Relaxed structures from a DFT study of B2 adsorbed on Ru(0001)

They can include metastable forms and reference structures, such as a clean host or a free molecule. Learned potentials proposed many of the starting structures, and made any amorphous part.

A slab (B2Ru64), relaxed in rev-vdW-DF2 with the first 32 atoms held:
66
Lattice="10.8425 0 0 -5.4212 9.3898 0 0 0 20" pbc="T T F"
Ru 0 1.565 6
Ru 2.711 1.565 6
Ru 5.421 1.565 6
Ru 8.132 1.565 6
Ru -1.355 3.912 6
Ru 1.355 3.912 6
Ru 4.066 3.912 6
Ru 6.777 3.912 6
Ru -2.711 6.26 6
Ru 0 6.26 6
Ru 2.711 6.26 6
Ru 5.421 6.26 6
Ru -4.066 8.607 6
Ru -1.355 8.607 6
Ru 1.355 8.607 6
Ru 4.066 8.607 6
Ru 1.355 0.783 8.138
Ru 4.066 0.783 8.138
Ru 6.777 0.783 8.138
Ru 9.487 0.783 8.138
Ru 0 3.13 8.138
Ru 2.711 3.13 8.138
Ru 5.421 3.13 8.138
Ru 8.132 3.13 8.138
Ru -1.355 5.477 8.138
Ru 1.355 5.477 8.138
Ru 4.066 5.477 8.138
Ru 6.777 5.477 8.138
Ru -2.711 7.825 8.138
Ru 0 7.825 8.138
Ru 2.711 7.825 8.138
Ru 5.421 7.825 8.138
Ru 2.716 6.243 10.233
Ru 0.011 1.575 10.26
Ru 2.718 1.559 10.269
Ru 5.422 1.573 10.26
Ru 8.139 1.573 10.254
Ru -1.352 3.905 10.27
Ru 1.368 3.915 10.277
Ru 4.068 3.913 10.277
Ru 6.786 3.902 10.272
Ru -2.705 6.255 10.268
Ru 0.013 6.258 10.268
Ru 5.42 6.258 10.271
Ru -4.06 8.607 10.269
Ru -1.349 8.607 10.271
Ru 1.367 8.602 10.28
Ru 4.064 8.603 10.283
Ru 1.357 0.786 12.332
Ru 4.068 0.784 12.332
Ru 2.711 3.121 12.33
Ru 0.034 3.154 12.329
Ru 5.396 3.15 12.331
Ru -1.353 5.474 12.335
Ru 1.356 5.492 12.328
Ru 4.073 5.496 12.327
Ru 6.778 5.471 12.334
Ru -2.708 7.821 12.325
Ru -0.022 7.804 12.339
Ru 5.444 7.809 12.34
Ru 6.65 0.748 12.412
Ru 9.615 0.753 12.412
Ru 8.135 3.232 12.412
Ru 2.717 7.81 12.423
B 8.133 1.629 13.646
B 2.713 9.351 13.727
